Relaxed crystal structures

W2Ge (P-1), relaxed in r2SCAN:
{"group": "P-1", "cell": {"a": 5.507, "b": 7.789, "c": 30.421, "alpha": 86.3, "beta": 90.02, "gamma": 89.79}, "sites": [["W", "2i", 0.9167, 0.074, 0.0369], ["W", "2i", 0.4168, 0.074, 0.0369], ["W", "2i", 0.0833, 0.4073, 0.0369], ["W", "2i", 0.5834, 0.4073, 0.0369], ["W", "2i", 0.2501, 0.7406, 0.0369], ["W", "2i", 0.75, 0.7407, 0.0368], ["W", "2i", 0.0837, 0.8881, 0.1105], ["W", "2i", 0.584, 0.8889, 0.1106], ["W", "2i", 0.2502, 0.222, 0.1105], ["W", "2i", 0.7501, 0.222, 0.1104], ["W", "2i", 0.4166, 0.5559, 0.1105], ["W", "2i", 0.9163, 0.555, 0.1106], ["W", "2i", 0.9207, 0.0359, 0.1836], ["W", "2i", 0.4181, 0.0366, 0.1837], ["W", "2i", 0.0826, 0.3703, 0.1837], ["W", "2i", 0.5798, 0.371, 0.1837], ["W", "2i", 0.2503, 0.7032, 0.1845], ["W", "2i", 0.7503, 0.7034, 0.1842], ["W", "2i", 0.091, 0.848, 0.2586], ["W", "2i", 0.5986, 0.8553, 0.2565], ["W", "2i", 0.2505, 0.1849, 0.257], ["W", "2i", 0.7507, 0.1852, 0.2556], ["W", "2i", 0.4098, 0.5213, 0.2587], ["W", "2i", 0.9024, 0.5144, 0.2564], ["Ge", "2i", -0.0138, 0.0472, 0.3214], ["Ge", "2i", 0.0839, 0.5727, 0.3284], ["Ge", "2i", 0.5155, 0.2901, 0.3213], ["Ge", "2i", 0.4156, 0.7635, 0.3286], ["Ge", "2i", 0.6257, 0.2772, 0.3986], ["Ge", "2i", 0.6142, 0.7757, 0.4006], ["Ge", "2i", 0.8767, 0.0232, 0.399], ["Ge", "2i", 0.8827, 0.5275, 0.4001], ["Ge", "2i", 0.1231, 0.0059, 0.4662], ["Ge", "2i", 0.1226, 0.5115, 0.467], ["Ge", "2i", 0.3725, 0.2597, 0.4646], ["Ge", "2i", 0.3817, 0.7571, 0.4686]]}

W2Ge (P21/m), relaxed in r2SCAN:
{"group": "P2_1/m", "cell": {"a": 5.503, "b": 4.394, "c": 54.914, "beta": 89.62}, "sites": [["W", "2e", 0.0827, 0.25, 0.0118], ["W", "2e", 0.5826, 0.25, 0.0119], ["W", "2e", 0.2471, 0.75, 0.0356], ["W", "2e", 0.7474, 0.75, 0.0355], ["W", "2e", 0.4122, 0.25, 0.0593], ["W", "2e", 0.9121, 0.25, 0.0594], ["W", "2e", 0.5763, 0.75, 0.0831], ["W", "2e", 0.0768, 0.75, 0.083], ["W", "2e", 0.7419, 0.25, 0.1068], ["W", "2e", 0.2418, 0.25, 0.1069], ["W", "2e", 0.9061, 0.75, 0.1305], ["W", "2e", 0.4063, 0.75, 0.1305], ["W", "2e", 0.0718, 0.25, 0.1543], ["W", "2e", 0.5719, 0.25, 0.1544], ["W", "2e", 0.2345, 0.75, 0.178], ["W", "2e", 0.7347, 0.75, 0.178], ["W", "2e", 0.3996, 0.25, 0.202], ["W", "2e", 0.9026, 0.25, 0.2019], ["W", "2e", 0.564, 0.75, 0.2249], ["W", "2e", 1.0631, 0.75, 0.2256], ["W", "2e", 0.7371, 0.25, 0.2482], ["W", "2e", 0.2278, 0.25, 0.2498], ["W", "2e", 0.8926, 0.75, 0.2727], ["W", "2e", 0.3915, 0.75, 0.2717], ["Ge", "2e", 0.9177, 0.25, 0.3197], ["Ge", "2e", 0.5582, 0.25, 0.2923], ["Ge", "2e", 0.1676, 0.75, 0.3142], ["Ge", "2e", 0.6322, 0.25, 0.3548], ["Ge", "2e", 0.3944, 0.75, 0.3535], ["Ge", "2e", 0.8882, 0.25, 0.3914], ["Ge", "2e", 0.1256, 0.75, 0.39], ["Ge", "2e", 0.623, 0.25, 0.4276], ["Ge", "2e", 0.3857, 0.75, 0.4267], ["Ge", "2e", 0.8834, 0.25, 0.4639], ["Ge", "2e", 0.1212, 0.75, 0.4632], ["Ge", "2e", 0.6188, 0.25, 0.5003]]}

W2Ge (Pmma), relaxed in r2SCAN:
{"group": "Pmma", "cell": {"a": 4.469, "b": 4.45, "c": 72.297}, "sites": [["W", "2e", 0.25, 0, 0.011], ["W", "2f", 0.75, 0.5, 0.011], ["W", "2e", 0.75, 0, 0.033], ["W", "2f", 0.25, 0.5, 0.033], ["W", "2e", 0.25, 0, 0.055], ["W", "2f", 0.75, 0.5, 0.055], ["W", "2e", 0.75, 0, 0.077], ["W", "2f", 0.25, 0.5, 0.077], ["W", "2e", 0.25, 0, 0.0989], ["W", "2f", 0.75, 0.5, 0.099], ["W", "2e", 0.75, 0, 0.121], ["W", "2f", 0.25, 0.5, 0.121], ["W", "2e", 0.25, 0, 0.1429], ["W", "2f", 0.75, 0.5, 0.1429], ["W", "2e", 0.75, 0, 0.165], ["W", "2f", 0.25, 0.5, 0.165], ["W", "2e", 0.25, 0, 0.1869], ["W", "2f", 0.75, 0.5, 0.1869], ["W", "2e", 0.75, 0, 0.2091], ["W", "2f", 0.25, 0.5, 0.209], ["W", "2e", 0.25, 0, 0.2307], ["W", "2f", 0.75, 0.5, 0.2307], ["W", "2e", 0.75, 0, 0.253], ["W", "2f", 0.25, 0.5, 0.2525], ["W", "2e", 0.25, 0, 0.2744], ["W", "2f", 0.75, 0.5, 0.2747], ["Ge", "2e", 0.75, 0, 0.2951], ["Ge", "2f", 0.25, 0.5, 0.2923], ["Ge", "2f", 0.75, 0.5, 0.3143], ["Ge", "2f", 0.25, 0.5, 0.3307], ["Ge", "2e", 0.25, 0, 0.3482], ["Ge", "2e", 0.75, 0, 0.3659], ["Ge", "2f", 0.75, 0.5, 0.3839], ["Ge", "2f", 0.25, 0.5, 0.4017], ["Ge", "2e", 0.25, 0, 0.4196], ["Ge", "2e", 0.75, 0, 0.4374], ["Ge", "2f", 0.75, 0.5, 0.4553], ["Ge", "2f", 0.25, 0.5, 0.4731], ["Ge", "2e", 0.25, 0, 0.4911]]}

W2Ge (P4/nmm), relaxed in r2SCAN:
{"group": "P4/nmm", "origin": 2, "cell": {"a": 3.222, "c": 17.825}, "sites": [["W", "2c", 0.25, 0.25, 0.047], ["Ge", "2c", 0.25, 0.25, 0.8823], ["Ge", "2c", 0.25, 0.25, 0.2063], ["W", "2c", 0.25, 0.25, 0.7192], ["W", "2c", 0.25, 0.25, 0.3692], ["W", "2c", 0.25, 0.25, 0.5432]]}

W2Ge (I4/mmm), relaxed in r2SCAN:
{"group": "I4/mmm", "cell": {"a": 3.256, "c": 8.675}, "sites": [["Ge", "2a", 0, 0, 0], ["W", "4e", 0, 0, 0.3326]]}

W2Ge (P21/m), relaxed in r2SCAN:
{"group": "P2_1/m", "cell": {"a": 5.524, "b": 4.405, "c": 58.707, "beta": 90.55}, "sites": [["W", "2e", 0.0842, 0.25, 0.0111], ["W", "2e", 0.5843, 0.25, 0.0111], ["W", "2e", 0.2532, 0.75, 0.0332], ["W", "2e", 0.7532, 0.75, 0.0333], ["W", "2e", 0.4221, 0.25, 0.0553], ["W", "2e", 0.9221, 0.25, 0.0553], ["W", "2e", 0.5911, 0.75, 0.0775], ["W", "2e", 0.0912, 0.75, 0.0775], ["W", "2e", 0.7594, 0.25, 0.0996], ["W", "2e", 0.2594, 0.25, 0.0996], ["W", "2e", 0.9279, 0.75, 0.1218], ["W", "2e", 0.4281, 0.75, 0.1218], ["W", "2e", 0.0964, 0.25, 0.1439], ["W", "2e", 0.5966, 0.25, 0.1439], ["W", "2e", 0.266, 0.75, 0.166], ["W", "2e", 0.7666, 0.75, 0.1661], ["W", "2e", 0.4337, 0.25, 0.1881], ["W", "2e", 0.9346, 0.25, 0.1882], ["W", "2e", 0.6026, 0.75, 0.2104], ["W", "2e", 0.1043, 0.75, 0.2105], ["W", "2e", 0.7647, 0.25, 0.2322], ["W", "2e", 0.2704, 0.25, 0.2327], ["W", "2e", 0.9397, 0.75, 0.2536], ["W", "2e", 0.4465, 0.75, 0.2549], ["W", "2e", 0.1007, 0.25, 0.2746], ["W", "2e", 0.6049, 0.25, 0.2784], ["Ge", "2e", 0.2697, 0.75, 0.2963], ["Ge", "2e", 0.8121, 0.75, 0.2971], ["Ge", "2e", 0.6031, 0.25, 0.3273], ["Ge", "2e", 0.4002, 0.75, 0.3365], ["Ge", "2e", 0.8697, 0.25, 0.3623], ["Ge", "2e", 0.0956, 0.75, 0.3656], ["Ge", "2e", 0.6085, 0.25, 0.3968], ["Ge", "2e", 0.3712, 0.75, 0.3988], ["Ge", "2e", 0.8737, 0.25, 0.4312], ["Ge", "2e", 0.1115, 0.75, 0.4325], ["Ge", "2e", 0.6157, 0.25, 0.4655], ["Ge", "2e", 0.3777, 0.75, 0.4664], ["Ge", "2e", 0.8808, 0.25, 0.4996]]}

W2Ge (Cmcm), relaxed in r2SCAN:
{"group": "Cmcm", "cell": {"a": 3.188, "b": 19.877, "c": 3.188}, "sites": [["Ge", "4c", 0, 0.0608, 0.25], ["W", "4c", 0, 0.3659, 0.25], ["W", "4c", 0, 0.2097, 0.25]]}

W2Ga (Cmcm), relaxed in r2SCAN:
{"group": "Cmcm", "cell": {"a": 3.185, "b": 19.634, "c": 3.159}, "sites": [["Ga", "4c", 0, 0.0569, 0.25], ["W", "4c", 0, 0.3664, 0.25], ["W", "4c", 0, 0.2083, 0.25]]}

W2Ge (P4/nmm), relaxed in r2SCAN:
{"group": "P4/nmm", "origin": 2, "cell": {"a": 3.232, "c": 26.532}, "sites": [["W", "2c", 0.25, 0.25, 0.0292], ["W", "2c", 0.25, 0.25, 0.147], ["W", "2c", 0.25, 0.25, 0.2657], ["W", "2c", 0.25, 0.25, 0.5778], ["W", "2c", 0.25, 0.25, 0.7948], ["W", "2c", 0.25, 0.25, 0.9113], ["Ge", "2c", 0.25, 0.25, 0.3709], ["Ge", "2c", 0.25, 0.25, 0.4725], ["Ge", "2c", 0.25, 0.25, 0.6861]]}
